Relaxed surfaces of Ba2GeSc4Os2Sn (P4/nmm)

Miller indices refer to the conventional cell with roughly a = 4.7 Å, c = 23.1 Å. A slab's termination, or an adsorbate's site, needn't be the most stable one. Unless it was free, the lattice is the bulk crystal's, which may come from another functional.

A (001) slab (4 Ba, 2 Ge, 4 Os, 8 Sc and 2 Sn atoms), relaxed in r2SCAN:
20
Lattice="4.6824 0 0 0 4.6824 0 0 0 36.2371" pbc="T T F"
Ba 1.171 1.171 7.908
Sn 3.512 3.512 9.077
Sc 3.512 1.171 11.015
Sc 1.171 3.512 11.015
Os 1.171 1.171 12.508
Os 3.512 3.512 12.557
Sc 3.512 1.171 14.033
Sc 1.171 3.512 14.033
Ge 1.171 1.171 15.763
Ba 3.512 3.512 16.92
Ba 1.171 1.171 19.317
Ge 3.512 3.512 20.474
Sc 3.512 1.171 22.205
Sc 1.171 3.512 22.205
Os 1.171 1.171 23.681
Os 3.512 3.512 23.729
Sc 3.512 1.171 25.222
Sc 1.171 3.512 25.222
Sn 1.171 1.171 27.16
Ba 3.512 3.512 28.329

A (001) slab with Ba2Ge2Os4Sc8 beyond the crystal's formula (6 Ba, 4 Ge, 8 Os, 16 Sc and 2 Sn atoms), relaxed in r2SCAN:
36
Lattice="4.6824 0 0 0 4.6824 0 0 0 53.1248" pbc="T T F"
Sc 3.512 1.171 7.926
Sc 1.171 3.512 7.926
Os 1.171 1.171 9.362
Os 3.512 3.512 9.394
Sc 3.512 1.171 10.938
Sc 1.171 3.512 10.938
Ge 1.171 1.171 12.634
Ba 3.512 3.512 13.829
Ba 1.171 1.171 16.196
Ge 3.512 3.512 17.358
Sc 3.512 1.171 19.089
Sc 1.171 3.512 19.089
Os 1.171 1.171 20.565
Os 3.512 3.512 20.616
Sc 3.512 1.171 22.106
Sc 1.171 3.512 22.106
Sn 1.171 1.171 24.063
Ba 3.512 3.512 25.217
Ba 1.171 1.171 27.908
Sn 3.512 3.512 29.062
Sc 3.512 1.171 31.019
Sc 1.171 3.512 31.019
Os 1.171 1.171 32.509
Os 3.512 3.512 32.56
Sc 3.512 1.171 34.036
Sc 1.171 3.512 34.036
Ge 1.171 1.171 35.767
Ba 3.512 3.512 36.929
Ba 1.171 1.171 39.295
Ge 3.512 3.512 40.491
Sc 3.512 1.171 42.186
Sc 1.171 3.512 42.186
Os 1.171 1.171 43.731
Os 3.512 3.512 43.763
Sc 3.512 1.171 45.198
Sc 1.171 3.512 45.198

A (001) slab with Ba2Os4Sc8Sn2 beyond the crystal's formula (6 Ba, 2 Ge, 8 Os, 16 Sc and 4 Sn atoms), relaxed in r2SCAN:
36
Lattice="4.6824 0 0 0 4.6824 0 0 0 53.8578" pbc="T T F"
Sc 3.512 1.171 7.866
Sc 1.171 3.512 7.866
Os 1.171 1.171 9.297
Os 3.512 3.512 9.325
Sc 3.512 1.171 10.879
Sc 1.171 3.512 10.879
Sn 1.171 1.171 12.844
Ba 3.512 3.512 14.015
Ba 1.171 1.171 16.718
Sn 3.512 3.512 17.867
Sc 3.512 1.171 19.825
Sc 1.171 3.512 19.825
Os 1.171 1.171 21.315
Os 3.512 3.512 21.366
Sc 3.512 1.171 22.843
Sc 1.171 3.512 22.843
Ge 1.171 1.171 24.573
Ba 3.512 3.512 25.736
Ba 1.171 1.171 28.122
Ge 3.512 3.512 29.285
Sc 3.512 1.171 31.015
Sc 1.171 3.512 31.015
Os 1.171 1.171 32.492
Os 3.512 3.512 32.543
Sc 3.512 1.171 34.032
Sc 1.171 3.512 34.032
Sn 1.171 1.171 35.991
Ba 3.512 3.512 37.14
Ba 1.171 1.171 39.842
Sn 3.512 3.512 41.014
Sc 3.512 1.171 42.979
Sc 1.171 3.512 42.979
Os 1.171 1.171 44.532
Os 3.512 3.512 44.561
Sc 3.512 1.171 45.992
Sc 1.171 3.512 45.992

A (001) slab with Ba2 beyond the crystal's formula (10 Ba, 4 Ge, 8 Os, 16 Sc and 4 Sn atoms), relaxed in r2SCAN:
42
Lattice="4.6824 0 0 0 9.3649 0 0 0 41.2968" pbc="T T F"
Ba 3.512 1.17 8.1
Ba 1.171 3.689 10.272
Ba 1.171 8.016 10.272
Ge 3.512 1.17 11.391
Ge 3.512 5.853 11.57
Sc 1.171 1.17 13.151
Sc 3.512 3.497 13.183
Sc 1.171 5.853 13.216
Sc 3.512 8.208 13.183
Os 3.512 1.17 14.7
Os 1.171 3.5 14.663
Os 3.512 5.853 14.718
Os 1.171 8.205 14.663
Sc 1.171 1.17 16.186
Sc 3.512 3.51 16.2
Sc 1.171 5.853 16.213
Sc 3.512 8.196 16.2
Sn 1.171 3.506 18.149
Sn 1.171 8.2 18.148
Ba 3.512 1.17 19.307
Ba 3.512 5.853 19.297
Ba 1.171 3.512 21.99
Ba 1.171 8.194 21.999
Sn 3.512 1.177 23.148
Sn 3.512 5.847 23.149
Sc 1.171 1.173 25.097
Sc 3.512 3.512 25.111
Sc 1.171 5.851 25.097
Sc 3.512 8.194 25.083
Os 3.512 1.182 26.633
Os 1.171 3.512 26.596
Os 3.512 5.842 26.634
Os 1.171 8.195 26.578
Sc 1.171 1.185 28.114
Sc 3.512 3.512 28.146
Sc 1.171 5.839 28.114
Sc 3.512 8.194 28.08
Ge 1.171 8.194 29.727
Ge 1.171 3.512 29.906
Ba 3.512 0.993 31.024
Ba 3.512 6.031 31.025
Ba 1.171 3.512 33.197

A (001) slab with Ba2 beyond the crystal's formula (6 Ba, 2 Ge, 4 Os, 8 Sc and 2 Sn atoms), relaxed in r2SCAN:
22
Lattice="4.6824 0 0 0 4.6824 0 0 0 41.5926" pbc="T T F"
Ba 3.512 3.512 7.927
Ba 1.171 1.171 10.616
Sn 3.512 3.512 11.717
Sc 3.512 1.171 13.69
Sc 1.171 3.512 13.69
Os 1.171 1.171 15.179
Os 3.512 3.512 15.231
Sc 3.512 1.171 16.709
Sc 1.171 3.512 16.709
Ge 1.171 1.171 18.44
Ba 3.512 3.512 19.604
Ba 1.171 1.171 21.989
Ge 3.512 3.512 23.152
Sc 3.512 1.171 24.884
Sc 1.171 3.512 24.884
Os 1.171 1.171 26.361
Os 3.512 3.512 26.413
Sc 3.512 1.171 27.903
Sc 1.171 3.512 27.903
Sn 1.171 1.171 29.876
Ba 3.512 3.512 30.977
Ba 1.171 1.171 33.666
